Relaxed structures from a DFT study of these cases:
- As in place of one Si atom in the top plane of the Si-terminated NbSi2(10-12) surface
- As in place of one Si atom 0.4 Å below the Si-terminated NbSi2(10-12) surface
- As in place of one Si atom 1.9 Å below the Si-terminated NbSi2(10-12) surface
- As in place of one Si atom 4.1 Å below the Si-terminated NbSi2(10-12) surface

They can include metastable forms, forms that only their symmetry keeps from distorting, and reference structures, such as a clean host or a free molecule. Many lattices were held, and may come from another functional. Learned potentials proposed many of the starting structures, and made any amorphous part.

A slab (1 As, 24 Nb and 51 Si atoms), relaxed in rev-vdW-DF2 with the first 24 atoms held:
76
Lattice="9.6135 0 0 0 10.6258 0 0 0 23.9" pbc="T T F"
Si 1.15 6.619 5.537
Si 5.957 6.619 5.537
Si 3.553 10.208 5.5
Si 8.36 10.208 5.5
Si 2.403 2.51 5.987
Si 7.21 2.51 5.987
Si 3.657 5.579 6.362
Si 8.464 5.579 6.362
Nb 1.202 9.098 6.381
Nb 6.008 9.098 6.381
Nb 0 1.47 6.812
Nb 4.807 1.47 6.812
Nb 1.202 4.468 7.243
Nb 6.008 4.468 7.243
Si 3.657 7.987 7.262
Si 8.464 7.987 7.262
Si 2.403 0.43 7.637
Si 7.21 0.43 7.637
Si 3.553 3.358 8.124
Si 8.36 3.358 8.124
Si 1.15 6.947 8.087
Si 5.957 6.947 8.087
Si 0 9.874 8.573
Si 4.807 9.874 8.573
Si 1.252 2.303 8.93
Si 6.059 2.305 8.933
Nb 3.595 5.829 8.976
Nb 8.401 5.83 8.977
Nb 2.391 8.822 9.414
Nb 7.196 8.824 9.414
Nb 3.596 1.198 9.837
Nb 8.403 1.199 9.838
Si 1.246 4.711 9.827
Si 6.052 4.713 9.828
Si 4.793 7.8 10.218
Si 9.6 7.799 10.217
Si 1.135 0.092 10.727
Si 5.941 0.097 10.727
Si 3.555 3.686 10.702
Si 8.364 3.688 10.694
Si 2.384 6.616 11.147
Si 7.185 6.618 11.148
Nb 1.201 2.58 11.555
Nb 6.01 2.586 11.568
Si 3.65 9.69 11.561
Si 8.458 9.691 11.557
Nb 0.004 5.604 11.969
Nb 4.81 5.597 11.979
Si 3.654 1.473 12.439
Si 8.473 1.477 12.444
Nb 1.177 8.564 12.41
Nb 5.985 8.576 12.407
Si 2.383 4.552 12.803
Si 7.217 4.569 12.782
Si 3.525 7.452 13.272
Si 8.336 7.456 13.267
Si 1.176 0.382 13.352
Si 5.991 0.385 13.354
Si 4.782 3.328 13.789
Si 9.603 3.334 13.795
Nb 3.577 9.914 14.141
Nb 8.38 9.917 14.135
Si 1.195 6.472 14.283
Si 5.99 6.466 14.262
Nb 2.391 2.336 14.512
Nb 7.198 2.347 14.518
Nb 3.612 5.298 14.939
Nb 8.404 5.295 14.945
Si 6.03 8.947 15.046
Si 1.213 8.956 15.049
Si 0.032 1.317 15.307
Si 4.843 1.3 15.306
Si 1.179 4.409 15.685
Si 3.948 7.728 15.663
Si 8.741 7.736 15.664
As 6.018 4.394 15.829

A slab (1 As, 24 Nb and 51 Si atoms), relaxed in rev-vdW-DF2 with the first 24 atoms held:
76
Lattice="9.6135 0 0 0 10.6258 0 0 0 23.9" pbc="T T F"
Si 1.15 6.619 5.537
Si 5.957 6.619 5.537
Si 3.553 10.208 5.5
Si 8.36 10.208 5.5
Si 2.403 2.51 5.987
Si 7.21 2.51 5.987
Si 3.657 5.579 6.362
Si 8.464 5.579 6.362
Nb 1.202 9.098 6.381
Nb 6.008 9.098 6.381
Nb 0 1.47 6.812
Nb 4.807 1.47 6.812
Nb 1.202 4.468 7.243
Nb 6.008 4.468 7.243
Si 3.657 7.987 7.262
Si 8.464 7.987 7.262
Si 2.403 0.43 7.637
Si 7.21 0.43 7.637
Si 3.553 3.358 8.124
Si 8.36 3.358 8.124
Si 1.15 6.947 8.087
Si 5.957 6.947 8.087
Si 0 9.874 8.573
Si 4.807 9.874 8.573
Si 1.251 2.304 8.935
Si 6.061 2.306 8.931
Nb 3.592 5.83 8.975
Nb 8.403 5.832 8.978
Nb 2.391 8.822 9.413
Nb 7.195 8.824 9.413
Nb 3.597 1.2 9.836
Nb 8.406 1.199 9.836
Si 1.246 4.714 9.828
Si 6.053 4.714 9.828
Si 4.792 7.799 10.217
Si 9.601 7.798 10.221
Si 1.139 0.092 10.722
Si 5.94 0.094 10.726
Si 3.555 3.691 10.698
Si 8.366 3.689 10.702
Si 2.385 6.616 11.152
Si 7.189 6.617 11.152
Nb 1.207 2.577 11.57
Nb 6.008 2.583 11.554
Si 3.645 9.693 11.559
Si 8.454 9.688 11.555
Nb 0.005 5.613 11.966
Nb 4.811 5.606 11.969
Si 3.669 1.476 12.444
Si 8.461 1.468 12.431
Nb 1.175 8.577 12.412
Nb 5.982 8.57 12.407
Si 2.388 4.563 12.798
Si 7.196 4.555 12.8
Si 5.993 0.39 13.346
Si 3.531 7.457 13.272
Si 8.331 7.457 13.275
Si 1.162 0.408 13.357
Si 4.795 3.341 13.793
Si 9.61 3.33 13.811
Nb 3.573 9.923 14.135
Nb 8.393 9.921 14.137
Si 1.179 6.472 14.292
Si 5.987 6.478 14.299
Nb 2.4 2.343 14.514
Nb 7.211 2.345 14.511
Nb 3.602 5.308 14.94
Nb 8.408 5.302 14.94
Si 1.23 8.906 15.044
Si 6.02 8.971 15.042
Si 4.856 1.329 15.304
As 0.012 1.296 15.478
Si 1.183 4.433 15.691
Si 5.983 4.396 15.684
Si 3.916 7.74 15.67
Si 8.715 7.734 15.671

A slab (1 As, 24 Nb and 51 Si atoms), relaxed in rev-vdW-DF2 with the first 24 atoms held:
76
Lattice="9.6135 0 0 0 10.6258 0 0 0 23.9" pbc="T T F"
Si 1.15 6.619 5.537
Si 5.957 6.619 5.537
Si 3.553 10.208 5.5
Si 8.36 10.208 5.5
Si 2.403 2.51 5.987
Si 7.21 2.51 5.987
Si 3.657 5.579 6.362
Si 8.464 5.579 6.362
Nb 1.202 9.098 6.381
Nb 6.008 9.098 6.381
Nb 0 1.47 6.812
Nb 4.807 1.47 6.812
Nb 1.202 4.468 7.243
Nb 6.008 4.468 7.243
Si 3.657 7.987 7.262
Si 8.464 7.987 7.262
Si 2.403 0.43 7.637
Si 7.21 0.43 7.637
Si 3.553 3.358 8.124
Si 8.36 3.358 8.124
Si 1.15 6.947 8.087
Si 5.957 6.947 8.087
Si 0 9.874 8.573
Si 4.807 9.874 8.573
Si 1.252 2.302 8.931
Si 6.059 2.307 8.939
Nb 3.597 5.831 8.976
Nb 8.402 5.831 8.977
Nb 2.389 8.824 9.411
Nb 7.196 8.826 9.413
Nb 3.595 1.197 9.834
Nb 8.403 1.198 9.838
Si 1.245 4.714 9.827
Si 6.053 4.716 9.827
Si 4.801 7.798 10.218
Si 9.599 7.802 10.215
Si 1.131 0.09 10.728
Si 5.944 0.101 10.72
Si 3.553 3.689 10.701
Si 8.368 3.687 10.696
Si 2.387 6.62 11.148
Si 7.186 6.624 11.149
Nb 1.206 2.578 11.558
Nb 6.006 2.593 11.575
Si 3.646 9.666 11.556
Si 8.455 9.69 11.565
Nb 0.003 5.614 11.966
Nb 4.81 5.605 11.966
Si 3.624 1.418 12.417
Si 8.475 1.477 12.447
Nb 1.173 8.565 12.408
Nb 5.981 8.57 12.421
Si 2.354 4.576 12.792
Si 7.236 4.581 12.783
Si 5.989 0.392 13.317
Si 3.521 7.452 13.28
Si 8.329 7.463 13.274
Si 1.161 0.385 13.357
Si 9.608 3.326 13.806
As 4.81 3.306 13.883
Nb 3.578 9.924 14.138
Nb 8.382 9.926 14.15
Si 1.178 6.481 14.304
Si 5.989 6.481 14.292
Nb 2.393 2.329 14.507
Nb 7.213 2.332 14.523
Nb 3.601 5.311 14.936
Nb 8.416 5.305 14.949
Si 1.211 8.963 15.04
Si 6.004 9.001 15.064
Si 0.059 1.336 15.328
Si 4.962 1.147 15.402
Si 1.183 4.394 15.69
Si 3.958 7.731 15.673
Si 8.709 7.738 15.669
Si 6.029 4.482 15.781

A slab (1 As, 24 Nb and 51 Si atoms), relaxed in rev-vdW-DF2 with the first 24 atoms held:
76
Lattice="9.6135 0 0 0 10.6258 0 0 0 23.9" pbc="T T F"
Si 1.15 6.619 5.537
Si 5.957 6.619 5.537
Si 3.553 10.208 5.5
Si 8.36 10.208 5.5
Si 2.403 2.51 5.987
Si 7.21 2.51 5.987
Si 3.657 5.579 6.362
Si 8.464 5.579 6.362
Nb 1.202 9.098 6.381
Nb 6.008 9.098 6.381
Nb 0 1.47 6.812
Nb 4.807 1.47 6.812
Nb 1.202 4.468 7.243
Nb 6.008 4.468 7.243
Si 3.657 7.987 7.262
Si 8.464 7.987 7.262
Si 2.403 0.43 7.637
Si 7.21 0.43 7.637
Si 3.553 3.358 8.124
Si 8.36 3.358 8.124
Si 1.15 6.947 8.087
Si 5.957 6.947 8.087
Si 0 9.874 8.573
Si 4.807 9.874 8.573
Si 1.252 2.311 8.929
Si 6.063 2.307 8.931
Nb 3.593 5.831 8.979
Nb 8.394 5.829 8.978
Nb 2.39 8.819 9.42
Nb 7.196 8.822 9.423
Nb 3.599 1.203 9.836
Nb 8.405 1.197 9.843
Si 1.246 4.716 9.83
Si 6.044 4.713 9.83
Si 0.029 7.745 10.196
Si 4.794 7.796 10.222
Si 1.196 0.124 10.707
Si 5.894 0.103 10.716
Si 3.555 3.69 10.701
Si 8.359 3.696 10.695
Si 2.391 6.61 11.169
Si 7.185 6.597 11.167
Nb 1.195 2.587 11.558
Nb 6.01 2.583 11.56
Si 3.646 9.684 11.569
As 8.454 9.693 11.564
Nb 0.002 5.607 11.978
Nb 4.808 5.603 11.979
Si 3.665 1.477 12.449
Nb 1.173 8.572 12.414
Nb 5.982 8.569 12.412
Si 8.476 1.56 12.463
Si 2.388 4.554 12.811
Si 7.195 4.553 12.818
Si 8.314 7.411 13.334
Si 3.524 7.454 13.288
Si 1.186 0.399 13.352
Si 5.969 0.4 13.362
Si 4.802 3.338 13.805
Si 0.004 3.353 13.823
Nb 3.578 9.921 14.143
Nb 8.387 9.917 14.137
Si 1.18 6.476 14.308
Si 5.98 6.474 14.313
Nb 2.401 2.343 14.526
Nb 7.205 2.34 14.536
Nb 3.602 5.307 14.953
Nb 8.408 5.305 14.968
Si 1.211 8.972 15.048
Si 6.016 8.971 15.046
Si 0.053 1.313 15.32
Si 4.849 1.329 15.329
Si 1.179 4.406 15.715
Si 5.975 4.398 15.706
Si 3.913 7.739 15.682
Si 8.754 7.74 15.709
